Relaxed surfaces of NiZn (P4/mmm)

Miller indices refer to the conventional cell with roughly a = 2.7 Å, c = 3.2 Å. A slab's termination, or an adsorbate's site, needn't be the most stable one. Unless it was free, the lattice is the bulk crystal's, which may come from another functional.

A (101) slab (8 Ni and 8 Zn atoms), relaxed in r2SCAN:
16
Lattice="2.6915 0 0 0 4.1752 0 0 0 28.3833" pbc="T T F"
Zn 1.346 2.221 6.854
Ni 0 0.136 7.126
Ni 0 2.533 8.977
Zn 1.346 0.468 9.109
Zn 1.346 2.799 11.055
Ni 0 0.72 11.153
Ni 0 3.153 13.124
Zn 1.346 1.077 13.198
Zn 1.346 3.478 15.185
Ni 0 1.403 15.259
Ni 0 3.836 17.23
Zn 1.346 1.757 17.328
Zn 1.346 4.087 19.275
Ni 0 2.023 19.406
Ni 0 0.244 21.257
Zn 1.346 2.334 21.529

A (110) slab (8 Ni and 8 Zn atoms), relaxed in r2SCAN:
16
Lattice="3.1919 0 0 0 3.8063 0 0 0 27.3022" pbc="T T F"
Zn 1.596 1.903 6.921
Ni 0 0 7.128
Zn 1.596 0 8.929
Ni 0 1.903 8.868
Ni 0 0 10.799
Zn 1.596 1.903 10.794
Zn 1.596 0 12.7
Ni 0 1.903 12.704
Ni 0 0 14.598
Zn 1.596 1.903 14.602
Zn 1.596 0 16.508
Ni 0 1.903 16.503
Ni 0 0 18.434
Zn 1.596 1.903 18.374
Ni 0 1.903 20.174
Zn 1.596 0 20.381

A (100) slab (12 Ni and 12 Zn atoms), relaxed in r2SCAN:
24
Lattice="2.6915 0 0 0 6.3838 0 0 0 30.129" pbc="T T F"
Ni 0 0 7.291
Zn 1.346 1.756 8.275
Zn 1.346 4.627 8.275
Ni 0 0 9.638
Ni 0 3.192 9.727
Zn 1.346 1.56 11.022
Zn 1.346 4.824 11.022
Ni 0 0 12.386
Ni 0 3.192 12.356
Zn 1.346 1.609 13.717
Zn 1.346 4.774 13.717
Ni 0 0 15.051
Ni 0 3.192 15.078
Zn 1.346 1.583 16.412
Zn 1.346 4.801 16.412
Ni 0 3.192 17.743
Ni 0 0 17.773
Zn 1.346 1.632 19.107
Zn 1.346 4.751 19.107
Ni 0 0 20.402
Ni 0 3.192 20.491
Zn 1.346 1.435 21.854
Zn 1.346 4.948 21.854
Ni 0 3.192 22.838

A (201) slab (26 Ni and 26 Zn atoms), relaxed in r2SCAN:
52
Lattice="2.6915 0 0 0 13.8559 0 0 0 30.1005" pbc="T T F"
Zn 1.346 0.887 7.06
Ni 0 5.767 7.783
Ni 0 12.854 7.774
Zn 1.346 3.771 8.051
Zn 1.346 10.824 8.078
Ni 0 1.88 8.849
Ni 0 8.977 8.963
Zn 1.346 6.974 9.377
Zn 1.346 13.772 9.577
Ni 0 4.842 9.978
Ni 0 11.725 10.051
Zn 1.346 2.875 10.678
Zn 1.346 9.812 10.79
Ni 0 7.779 11.324
Ni 0 0.89 11.382
Zn 1.346 5.77 11.851
Zn 1.346 12.7 11.947
Ni 0 3.806 12.54
Ni 0 10.742 12.641
Zn 1.346 1.828 13.208
Zn 1.346 8.715 13.192
Ni 0 6.693 13.744
Ni 0 13.678 13.815
Zn 1.346 4.733 14.41
Zn 1.346 11.705 14.487
Ni 0 2.745 15.05
Ni 0 9.673 15.05
Zn 1.346 7.642 15.614
Zn 1.346 0.758 15.69
Ni 0 5.669 16.286
Ni 0 12.654 16.356
Zn 1.346 3.663 16.893
Zn 1.346 10.631 16.909
Ni 0 8.605 17.459
Ni 0 1.685 17.56
Zn 1.346 6.646 18.154
Zn 1.346 13.577 18.249
Ni 0 4.6 18.718
Ni 0 11.568 18.776
Zn 1.346 9.534 19.31
Zn 1.346 2.616 19.422
Ni 0 7.622 20.049
Ni 0 0.648 20.122
Zn 1.346 5.575 20.524
Zn 1.346 12.373 20.723
Ni 0 10.369 21.138
Ni 0 3.611 21.251
Zn 1.346 1.72 22.049
Zn 1.346 8.523 22.023
Ni 0 6.492 22.327
Ni 0 13.58 22.318
Zn 1.346 4.604 23.04
